Relaxed structures from a DFT study of these cases, among others:
- the reaction Y(acac)2* + F* + Hacac(g) → Y(acac)3* + HF(g) at a top Y atom (originally bonded to 8 F) on YF3(010)
- the reaction Y(acac)3* → Y vacancy + Y(acac)3(g) at a top Y atom (originally bonded to 8 F) on YF3(010)
- the reaction Y* + 3 F* → Y vacancy + YF3(g) at a top Y atom (originally bonded to 8 F) on YF3(010)
- the reaction Y* + 3 F* + 3 Hacac(g) → Y vacancy + Y(acac)3(g) + 3 HF(g) at a top Y atom (originally bonded to 8 F) on YF3(010)
- the etch reaction YF3(s) + 3 Hacac(g) → Y(acac)3(g) + 3 HF(g) of bulk YF3 (Pnma)
- the reaction Y(acac)2* + F* + Sn(acac)2(g) → Y(acac)3* + SnF(acac)(g) at a top Y atom (originally bonded to 8 F) on YF3(010)
- the reaction Y* + 3 F* + 3 Sn(acac)2(g) → Y vacancy + Y(acac)3(g) + 3 SnF(acac)(g) at a top Y atom (originally bonded to 8 F) on YF3(010)
- a top Y atom (originally bonded to 8 F) carrying 2 acac (the surface has 2 F fewer) on YF3(010)

They can include metastable forms and reference structures, such as a clean host or a free molecule. Learned potentials proposed many of the starting structures, and made any amorphous part.

A slab (C15F105H21O6Y36), relaxed in r2SCAN+rVV10 with the first 36 atoms held:
183
Lattice="13.0249 0 0 4.3416 12.7437 0 0 0 30" pbc="T T F"
F 1.567 1.014 6
F 5.909 1.014 6
F 10.25 1.014 6
F 4.946 4.2 6
F 9.287 4.2 6
F 13.629 4.2 6
F 5.909 7.386 6
F 10.25 7.386 6
F 14.592 7.386 6
F 4.946 10.572 6
F 9.287 10.572 6
F 13.629 10.572 6
F 3.89 0.137 7.216
F 8.231 0.137 7.216
F 12.573 0.137 7.216
F 2.623 3.323 7.216
F 6.965 3.323 7.216
F 11.306 3.323 7.216
F 3.889 6.509 7.216
F 8.231 6.509 7.216
F 12.573 6.509 7.216
F 6.965 9.695 7.216
F 11.306 9.695 7.216
F 15.648 9.695 7.216
Y 4.694 2.387 7.258
Y 9.035 2.386 7.258
Y 13.377 2.387 7.258
Y 6.161 5.572 7.258
Y 10.502 5.572 7.258
Y 14.844 5.572 7.258
Y 4.694 8.758 7.258
Y 9.035 8.758 7.258
Y 13.377 8.758 7.258
Y 6.161 11.944 7.258
Y 10.502 11.944 7.258
Y 14.844 11.944 7.258
F 1.611 1.059 8.57
F 5.968 1.065 8.568
F 10.303 1.062 8.567
F 4.903 4.244 8.568
F 9.245 4.242 8.587
F 13.57 4.25 8.576
F 5.963 7.422 8.573
F 10.291 7.419 8.589
F 14.639 7.426 8.57
F 4.896 10.614 8.567
F 9.234 10.613 8.574
F 13.577 10.604 8.569
F 3.811 2.146 9.374
F 8.177 2.155 9.403
F 12.494 2.156 9.4
F 2.703 5.328 9.37
F 7.052 5.322 9.413
F 11.372 5.34 9.424
F 3.824 8.507 9.372
F 8.161 8.513 9.389
F 12.491 8.491 9.403
F 7.03 11.702 9.384
F 11.378 11.693 9.373
F 15.719 11.699 9.369
Y 2.452 0.841 10.674
Y 6.821 0.835 10.668
Y 11.129 0.832 10.676
F 6.144 3.049 10.693
F 1.773 3.05 10.688
F 10.481 3.064 10.71
Y 4.06 4.018 10.662
Y 8.423 4.012 10.748
Y 12.721 4.034 10.702
F 4.722 6.228 10.693
F 9.064 6.23 10.733
F 13.4 6.222 10.714
Y 2.465 7.201 10.663
Y 6.818 7.205 10.683
F 6.144 9.415 10.686
F 10.476 9.411 10.699
F 14.822 9.4 10.664
Y 4.051 10.386 10.662
Y 8.393 10.391 10.692
Y 12.728 10.369 10.669
F 4.704 12.616 10.684
F 9.062 12.605 10.673
F 13.4 12.593 10.662
Y 11.112 7.195 10.752
F 3.831 2.147 11.939
F 2.641 5.292 11.928
F 3.847 8.493 11.946
F 11.38 11.687 11.934
F 15.689 11.671 11.923
F 8.178 2.131 11.992
F 12.47 2.154 11.987
F 7.061 5.328 12
F 11.356 5.32 12.042
F 8.196 8.499 11.972
F 12.49 8.492 11.991
F 7.005 11.715 11.95
F 5.972 1.047 12.77
F 10.322 1.044 12.78
F 1.607 1.11 12.789
F 4.872 4.276 12.769
F 6.014 7.423 12.81
F 14.663 7.431 12.771
F 4.85 10.618 12.763
F 9.218 10.642 12.8
F 13.591 10.56 12.773
F 13.52 4.205 12.898
F 9.218 4.242 12.982
F 10.325 7.423 12.976
F 12.639 0.063 14.007
Y 14.892 5.557 14.04
F 3.895 6.479 14.042
F 6.893 9.751 14.015
F 8.327 0.032 14.071
F 3.791 0.215 14.093
Y 13.258 2.315 14.099
Y 4.686 2.388 14.052
F 2.645 3.331 14.117
F 6.882 3.271 14.079
Y 6.189 5.544 14.087
F 12.635 6.493 14.144
Y 13.382 8.731 14.095
Y 4.705 8.751 14.075
F 15.663 9.645 14.113
Y 14.886 11.889 14.053
Y 6.137 11.953 14.06
Y 10.555 11.957 14.058
Y 9.004 2.284 14.227
Y 8.949 8.822 14.195
F 11.371 9.795 14.157
F 11.217 3.339 14.299
Y 10.537 5.574 14.311
F 8.289 6.54 14.278
F 10.563 0.938 15.275
F 5.782 0.979 15.347
F 14.677 7.336 15.347
F 9.32 10.75 15.341
F 1.456 1.023 15.401
F 4.941 4.218 15.364
F 5.789 7.313 15.372
F 13.71 10.522 15.385
F 4.934 10.569 15.355
O 13.729 4.149 15.569
O 8.896 4.188 15.625
O 10.463 7.714 15.595
O 8.244 1.547 16.222
O 7.982 8.724 16.279
O 11.304 5.188 16.453
H 12.736 7.257 16.646
C 8.238 4.395 16.722
H 7.28 6.326 16.653
H 2.463 2.551 16.85
C 13.978 4.036 16.843
H 3.092 4.187 16.778
C 10.785 8.156 16.772
H 12.713 9.026 16.869
H 8.995 6.369 16.954
C 7.704 2.031 17.242
C 2.318 3.564 17.236
C 8.092 5.811 17.175
C 12.232 8.079 17.15
C 8.512 8.926 17.394
C 7.649 3.413 17.503
C 11.745 4.858 17.575
H 6.217 0.623 17.738
C 9.89 8.727 17.66
C 13.038 4.32 17.81
C 7.096 1.064 18.215
H 7.874 5.864 18.241
H 12.374 7.981 18.227
H 7.108 10.307 18.183
H 2.452 3.564 18.316
H 7.803 0.254 18.403
H 7.135 3.742 18.396
C 7.606 9.389 18.499
H 6.821 8.642 18.639
H 10.271 9.024 18.629
H 10.028 4.366 18.725
H 13.322 4.152 18.839
C 10.867 5.066 18.78
H 10.446 6.073 18.762
H 6.802 1.532 19.153
H 8.127 9.554 19.44
H 11.4 4.902 19.714

A slab (C15F105H21O6Y36), relaxed in r2SCAN+rVV10 with the first 36 atoms held:
183
Lattice="13.0249 0 0 4.3416 12.7437 0 0 0 30" pbc="T T F"
F 1.567 1.014 6
F 5.909 1.014 6
F 10.25 1.014 6
F 4.946 4.2 6
F 9.287 4.2 6
F 13.629 4.2 6
F 5.909 7.386 6
F 10.25 7.386 6
F 14.592 7.386 6
F 4.946 10.572 6
F 9.287 10.572 6
F 13.629 10.572 6
F 3.89 0.137 7.216
F 8.231 0.137 7.216
F 12.573 0.137 7.216
F 2.623 3.323 7.216
F 6.965 3.323 7.216
F 11.306 3.323 7.216
F 3.889 6.509 7.216
F 8.231 6.509 7.216
F 12.573 6.509 7.216
F 6.965 9.695 7.216
F 11.306 9.695 7.216
F 15.648 9.695 7.216
Y 4.694 2.387 7.258
Y 9.035 2.386 7.258
Y 13.377 2.387 7.258
Y 6.161 5.572 7.258
Y 10.502 5.572 7.258
Y 14.844 5.572 7.258
Y 4.694 8.758 7.258
Y 9.035 8.758 7.258
Y 13.377 8.758 7.258
Y 6.161 11.944 7.258
Y 10.502 11.944 7.258
Y 14.844 11.944 7.258
F 1.612 1.059 8.57
F 5.968 1.065 8.568
F 10.303 1.062 8.567
F 4.903 4.244 8.568
F 9.245 4.242 8.587
F 13.57 4.25 8.576
F 5.963 7.422 8.573
F 10.291 7.419 8.589
F 14.639 7.426 8.57
F 4.896 10.614 8.567
F 9.234 10.613 8.574
F 13.577 10.604 8.569
F 3.811 2.146 9.374
F 8.177 2.154 9.403
F 12.494 2.155 9.399
F 2.703 5.327 9.371
F 7.051 5.322 9.412
F 11.371 5.339 9.423
F 3.823 8.507 9.372
F 8.161 8.513 9.389
F 12.491 8.491 9.403
F 7.03 11.701 9.384
F 11.378 11.693 9.373
F 15.719 11.699 9.369
Y 2.454 0.841 10.673
Y 6.822 0.835 10.668
Y 11.131 0.831 10.675
F 1.774 3.05 10.688
F 6.145 3.049 10.693
F 10.481 3.064 10.71
Y 4.06 4.018 10.662
Y 8.423 4.012 10.747
Y 12.721 4.034 10.701
F 4.721 6.228 10.694
F 9.063 6.23 10.732
F 13.398 6.222 10.714
Y 2.466 7.201 10.663
Y 6.819 7.204 10.683
F 6.144 9.414 10.686
F 10.476 9.41 10.699
F 14.822 9.399 10.664
Y 4.051 10.385 10.661
Y 8.394 10.391 10.692
Y 12.728 10.369 10.669
F 4.703 12.616 10.684
F 9.061 12.606 10.674
F 13.4 12.593 10.662
Y 11.113 7.195 10.752
F 3.832 2.147 11.939
F 2.641 5.291 11.928
F 3.848 8.492 11.945
F 11.38 11.687 11.934
F 15.689 11.67 11.922
F 8.178 2.131 11.992
F 12.471 2.153 11.986
F 7.061 5.328 11.999
F 11.356 5.319 12.041
F 8.196 8.499 11.972
F 12.49 8.492 11.991
F 7.004 11.714 11.95
F 5.972 1.047 12.77
F 10.323 1.043 12.779
F 1.608 1.109 12.789
F 4.872 4.276 12.77
F 6.014 7.423 12.811
F 14.663 7.43 12.771
F 4.85 10.617 12.763
F 9.218 10.642 12.801
F 13.591 10.559 12.773
F 13.52 4.204 12.899
F 9.218 4.241 12.982
F 10.325 7.423 12.976
F 12.64 0.062 14.005
Y 14.893 5.557 14.04
F 3.895 6.48 14.04
F 6.894 9.751 14.015
F 8.327 0.032 14.069
F 3.794 0.214 14.092
Y 13.26 2.314 14.098
Y 4.686 2.388 14.053
F 2.644 3.329 14.117
F 6.882 3.271 14.078
Y 6.19 5.543 14.087
F 12.635 6.493 14.144
Y 4.704 8.749 14.075
Y 13.381 8.731 14.095
F 15.662 9.643 14.112
Y 14.887 11.888 14.052
Y 6.137 11.952 14.06
Y 10.554 11.958 14.058
Y 9.004 2.283 14.226
Y 8.949 8.822 14.195
F 11.371 9.795 14.158
F 11.218 3.338 14.297
Y 10.537 5.572 14.31
F 8.289 6.538 14.277
F 10.565 0.938 15.273
F 5.782 0.979 15.349
F 14.678 7.335 15.347
F 9.319 10.749 15.342
F 1.458 1.021 15.401
F 4.94 4.217 15.365
F 5.789 7.311 15.372
F 13.711 10.521 15.385
F 4.933 10.568 15.354
O 13.729 4.148 15.57
O 8.895 4.185 15.624
O 10.464 7.714 15.593
O 8.246 1.543 16.221
O 7.982 8.722 16.28
O 11.303 5.187 16.451
H 12.735 7.254 16.645
C 8.241 4.39 16.724
H 7.265 6.312 16.659
C 13.975 4.033 16.845
H 3.09 4.182 16.785
C 10.785 8.153 16.772
H 2.458 2.546 16.851
H 8.983 6.373 16.94
H 12.714 9.023 16.869
C 12.232 8.075 17.15
C 7.714 2.025 17.246
C 2.314 3.559 17.24
C 8.088 5.807 17.173
C 8.513 8.923 17.394
C 7.659 3.407 17.509
C 11.743 4.859 17.574
C 9.89 8.721 17.662
H 6.213 0.638 17.762
C 13.035 4.319 17.81
C 7.113 1.056 18.221
H 7.881 5.863 18.241
H 12.375 7.977 18.226
H 7.225 10.387 18.224
H 2.445 3.555 18.319
H 7.809 0.231 18.379
H 7.149 3.735 18.404
C 7.61 9.401 18.495
H 6.746 8.736 18.554
H 10.271 9.016 18.63
H 10.034 4.361 18.731
H 13.316 4.149 18.84
C 10.864 5.071 18.778
H 10.433 6.072 18.75
H 6.853 1.516 19.173
H 8.106 9.458 19.462
H 11.401 4.921 19.712

A slab (C15F105H21O6Y36), relaxed in r2SCAN+rVV10 with the first 36 atoms held:
183
Lattice="13.0249 0 0 4.3416 12.7437 0 0 0 30" pbc="T T F"
F 1.567 1.014 6
F 5.909 1.014 6
F 10.25 1.014 6
F 4.946 4.2 6
F 9.287 4.2 6
F 13.629 4.2 6
F 5.909 7.386 6
F 10.25 7.386 6
F 14.592 7.386 6
F 4.946 10.572 6
F 9.287 10.572 6
F 13.629 10.572 6
F 3.89 0.137 7.216
F 8.231 0.137 7.216
F 12.573 0.137 7.216
F 2.623 3.323 7.216
F 6.965 3.323 7.216
F 11.306 3.323 7.216
F 3.889 6.509 7.216
F 8.231 6.509 7.216
F 12.573 6.509 7.216
F 6.965 9.695 7.216
F 11.306 9.695 7.216
F 15.648 9.695 7.216
Y 4.694 2.387 7.258
Y 9.035 2.386 7.258
Y 13.377 2.387 7.258
Y 6.161 5.572 7.258
Y 10.502 5.572 7.258
Y 14.844 5.572 7.258
Y 4.694 8.758 7.258
Y 9.035 8.758 7.258
Y 13.377 8.758 7.258
Y 6.161 11.944 7.258
Y 10.502 11.944 7.258
Y 14.844 11.944 7.258
F 1.607 1.057 8.575
F 5.969 1.061 8.568
F 10.299 1.058 8.57
F 4.906 4.238 8.573
F 9.241 4.242 8.583
F 13.565 4.249 8.574
F 5.968 7.431 8.57
F 10.292 7.424 8.584
F 14.639 7.425 8.572
F 4.898 10.613 8.567
F 9.237 10.617 8.576
F 13.581 10.605 8.57
F 3.82 2.136 9.385
F 8.17 2.15 9.394
F 12.482 2.151 9.389
F 2.702 5.32 9.371
F 7.048 5.331 9.394
F 11.361 5.339 9.417
F 3.822 8.504 9.375
F 8.169 8.524 9.396
F 12.49 8.497 9.398
F 7.031 11.711 9.399
F 11.388 11.693 9.379
F 15.723 11.698 9.37
Y 6.818 0.827 10.666
Y 11.132 0.83 10.672
Y 2.438 0.854 10.694
F 1.781 3.047 10.664
F 6.156 3.041 10.701
F 10.466 3.062 10.724
Y 4.061 4.014 10.675
Y 8.397 4.024 10.716
Y 12.716 4.028 10.699
F 4.717 6.232 10.681
F 9.049 6.246 10.724
F 13.395 6.221 10.7
Y 2.465 7.183 10.672
Y 6.814 7.22 10.68
Y 11.112 7.206 10.736
F 6.146 9.425 10.68
F 10.485 9.426 10.704
F 14.819 9.391 10.671
Y 4.055 10.373 10.662
Y 8.4 10.403 10.702
Y 12.741 10.366 10.668
F 4.701 12.602 10.698
F 9.079 12.599 10.678
F 13.411 12.593 10.675
F 2.661 5.284 11.939
F 15.67 11.649 11.916
F 3.833 2.14 11.959
F 8.213 2.111 11.969
F 12.48 2.114 11.951
F 7.011 5.341 11.958
F 11.34 5.352 12.017
F 3.836 8.483 11.952
F 8.189 8.526 11.985
F 12.503 8.492 11.988
F 7.028 11.738 11.977
F 11.42 11.685 11.956
F 5.979 1.012 12.777
F 10.358 1.028 12.847
F 1.594 1.136 12.83
F 13.558 4.166 12.815
F 4.877 4.264 12.783
F 6.006 7.434 12.802
F 14.655 7.388 12.781
F 4.88 10.585 12.758
F 13.592 10.557 12.795
F 9.249 10.652 12.825
F 9.097 4.328 12.921
F 10.332 7.46 12.96
F 11.145 3.439 13.909
F 16.969 12.704 13.945
F 6.889 3.219 13.994
Y 14.909 11.861 14.032
F 8.424 0.047 14.126
Y 13.142 2.315 14.128
Y 4.707 2.378 14.083
Y 8.997 2.371 14.14
Y 6.201 5.542 14.081
Y 14.879 5.485 14.075
F 3.905 6.461 14.078
Y 4.713 8.734 14.08
Y 13.405 8.697 14.089
F 15.664 9.647 14.095
F 6.913 9.764 14.06
Y 10.615 11.942 14.075
Y 6.132 11.968 14.074
F 3.788 0.239 14.179
F 2.732 3.373 14.199
Y 10.508 5.578 14.24
F 12.609 6.466 14.17
F 8.275 6.596 14.228
Y 8.961 8.83 14.215
F 11.391 9.743 14.207
F 5.894 0.964 15.349
O 10.979 1.355 15.341
F 13.666 4.089 15.35
F 14.67 7.326 15.345
F 1.328 0.977 15.419
F 5.062 4.19 15.394
F 5.836 7.322 15.366
F 13.741 10.52 15.399
F 4.909 10.561 15.365
F 9.377 10.757 15.369
O 8.738 4.262 15.544
O 10.43 7.571 15.619
O 8.457 1.568 16.192
O 11.192 4.549 16.266
O 8.035 8.753 16.328
C 11.245 1.355 16.618
H 7.55 6.449 16.604
C 8.209 4.399 16.718
H 12.644 6.896 16.695
H 16.476 12.164 16.695
C 10.803 8.003 16.785
H 12.819 8.663 16.808
H 14.733 12.199 17.043
C 7.882 1.999 17.223
C 12.239 7.796 17.155
C 15.682 12.722 17.208
C 11.433 3.879 17.288
C 8.115 5.785 17.26
H 9.118 6.209 17.319
C 11.473 2.45 17.44
C 8.602 8.946 17.425
C 7.732 3.364 17.509
H 6.467 0.532 17.735
C 9.97 8.658 17.672
C 7.36 0.974 18.185
H 7.663 5.801 18.249
H 12.385 7.762 18.233
H 8.094 0.175 18.304
H 7.61 10.586 18.316
H 15.9 12.715 18.274
H 7.253 3.637 18.438
H 11.721 2.156 18.451
C 11.758 4.658 18.543
H 12.798 4.988 18.473
H 6.786 9.05 18.523
C 7.767 9.525 18.531
H 11.132 5.549 18.589
H 10.384 8.938 18.631
H 7.099 1.395 19.155
H 11.641 4.075 19.454
H 8.232 9.429 19.511

A slab (C15F105H21O6Y36), relaxed in r2SCAN+rVV10 with the first 36 atoms held:
183
Lattice="13.0249 0 0 4.3416 12.7437 0 0 0 30" pbc="T T F"
F 1.567 1.014 6
F 5.909 1.014 6
F 10.25 1.014 6
F 4.946 4.2 6
F 9.287 4.2 6
F 13.629 4.2 6
F 5.909 7.386 6
F 10.25 7.386 6
F 14.592 7.386 6
F 4.946 10.572 6
F 9.287 10.572 6
F 13.629 10.572 6
F 3.89 0.137 7.216
F 8.231 0.137 7.216
F 12.573 0.137 7.216
F 2.623 3.323 7.216
F 6.965 3.323 7.216
F 11.306 3.323 7.216
F 3.889 6.509 7.216
F 8.231 6.509 7.216
F 12.573 6.509 7.216
F 6.965 9.695 7.216
F 11.306 9.695 7.216
F 15.648 9.695 7.216
Y 4.694 2.387 7.258
Y 9.035 2.386 7.258
Y 13.377 2.387 7.258
Y 6.161 5.572 7.258
Y 10.502 5.572 7.258
Y 14.844 5.572 7.258
Y 4.694 8.758 7.258
Y 9.035 8.758 7.258
Y 13.377 8.758 7.258
Y 6.161 11.944 7.258
Y 10.502 11.944 7.258
Y 14.844 11.944 7.258
F 1.607 1.058 8.575
F 5.969 1.06 8.568
F 10.298 1.058 8.57
F 4.906 4.237 8.573
F 9.241 4.242 8.583
F 13.565 4.249 8.574
F 5.968 7.431 8.57
F 10.292 7.424 8.584
F 14.639 7.425 8.572
F 4.898 10.613 8.568
F 9.236 10.618 8.576
F 13.581 10.605 8.571
F 3.82 2.136 9.386
F 8.17 2.149 9.394
F 12.482 2.151 9.389
F 2.702 5.32 9.371
F 7.048 5.331 9.393
F 11.361 5.339 9.416
F 3.822 8.504 9.375
F 8.169 8.524 9.395
F 12.49 8.497 9.398
F 7.03 11.711 9.4
F 11.388 11.693 9.38
F 15.723 11.698 9.371
Y 6.818 0.827 10.666
Y 11.132 0.829 10.672
Y 2.437 0.854 10.695
F 1.781 3.047 10.664
F 6.156 3.041 10.702
F 10.466 3.062 10.724
Y 4.061 4.014 10.675
Y 8.397 4.024 10.716
Y 12.716 4.028 10.7
F 4.717 6.231 10.681
F 9.049 6.246 10.723
F 13.394 6.221 10.7
Y 2.465 7.183 10.673
Y 6.814 7.22 10.679
Y 11.111 7.206 10.736
F 6.146 9.425 10.68
F 10.485 9.426 10.704
F 14.819 9.391 10.671
Y 4.055 10.373 10.663
Y 8.399 10.403 10.702
Y 12.741 10.366 10.668
F 4.701 12.601 10.699
F 9.079 12.599 10.678
F 13.411 12.593 10.676
F 2.66 5.284 11.939
F 15.669 11.649 11.917
F 3.832 2.141 11.96
F 8.214 2.11 11.969
F 12.48 2.114 11.95
F 7.011 5.341 11.956
F 11.339 5.352 12.016
F 3.835 8.482 11.952
F 8.189 8.526 11.984
F 12.502 8.492 11.988
F 7.027 11.738 11.977
F 11.42 11.684 11.956
F 5.977 1.01 12.776
F 10.359 1.028 12.85
F 1.593 1.136 12.83
F 13.558 4.166 12.815
F 4.877 4.266 12.783
F 6.006 7.433 12.802
F 14.654 7.387 12.782
F 4.88 10.584 12.758
F 13.592 10.556 12.796
F 9.249 10.652 12.824
F 9.094 4.327 12.921
F 10.333 7.46 12.961
F 11.143 3.44 13.906
F 16.968 12.702 13.947
F 6.888 3.216 13.992
Y 14.909 11.859 14.032
F 8.424 0.046 14.127
Y 13.138 2.315 14.129
Y 4.708 2.378 14.083
Y 8.996 2.37 14.141
Y 6.204 5.54 14.081
Y 14.878 5.484 14.076
F 3.902 6.463 14.079
Y 4.713 8.733 14.08
Y 13.403 8.696 14.091
F 15.663 9.646 14.097
F 6.915 9.764 14.059
Y 10.614 11.942 14.075
Y 6.132 11.969 14.073
F 3.787 0.239 14.178
F 2.733 3.374 14.201
Y 10.507 5.579 14.24
F 12.607 6.465 14.171
F 8.278 6.595 14.229
Y 8.962 8.83 14.215
F 11.39 9.743 14.208
F 5.893 0.963 15.347
O 10.984 1.361 15.345
F 13.662 4.088 15.349
F 14.667 7.326 15.346
F 1.328 0.977 15.418
F 5.065 4.191 15.395
F 5.836 7.32 15.365
F 13.74 10.519 15.401
F 4.912 10.56 15.366
F 9.375 10.758 15.368
O 8.729 4.262 15.543
O 10.432 7.571 15.62
O 8.457 1.566 16.193
O 11.184 4.547 16.266
O 8.035 8.743 16.323
C 11.243 1.359 16.623
H 7.507 6.437 16.623
C 8.203 4.398 16.718
H 12.641 6.895 16.702
H 16.487 12.174 16.695
C 10.802 8.005 16.786
H 12.82 8.661 16.816
H 14.744 12.195 17.04
C 7.88 1.997 17.224
C 12.238 7.795 17.16
C 15.689 12.724 17.209
C 11.403 3.881 17.296
C 8.106 5.784 17.26
H 9.103 6.225 17.282
C 8.6 8.948 17.42
C 11.453 2.452 17.45
C 7.729 3.362 17.51
H 6.453 0.541 17.739
C 9.968 8.666 17.669
C 7.354 0.971 18.184
H 12.379 7.76 18.24
H 7.39 10.497 18.205
H 8.08 0.164 18.294
H 7.688 5.795 18.264
H 15.904 12.715 18.275
H 7.252 3.633 18.441
H 11.688 2.161 18.465
H 12.731 4.982 18.532
C 7.752 9.516 18.522
C 11.685 4.663 18.56
H 11.067 5.561 18.577
H 6.871 8.884 18.649
H 10.382 8.954 18.625
H 7.105 1.391 19.157
H 11.525 4.084 19.467
H 8.283 9.61 19.467
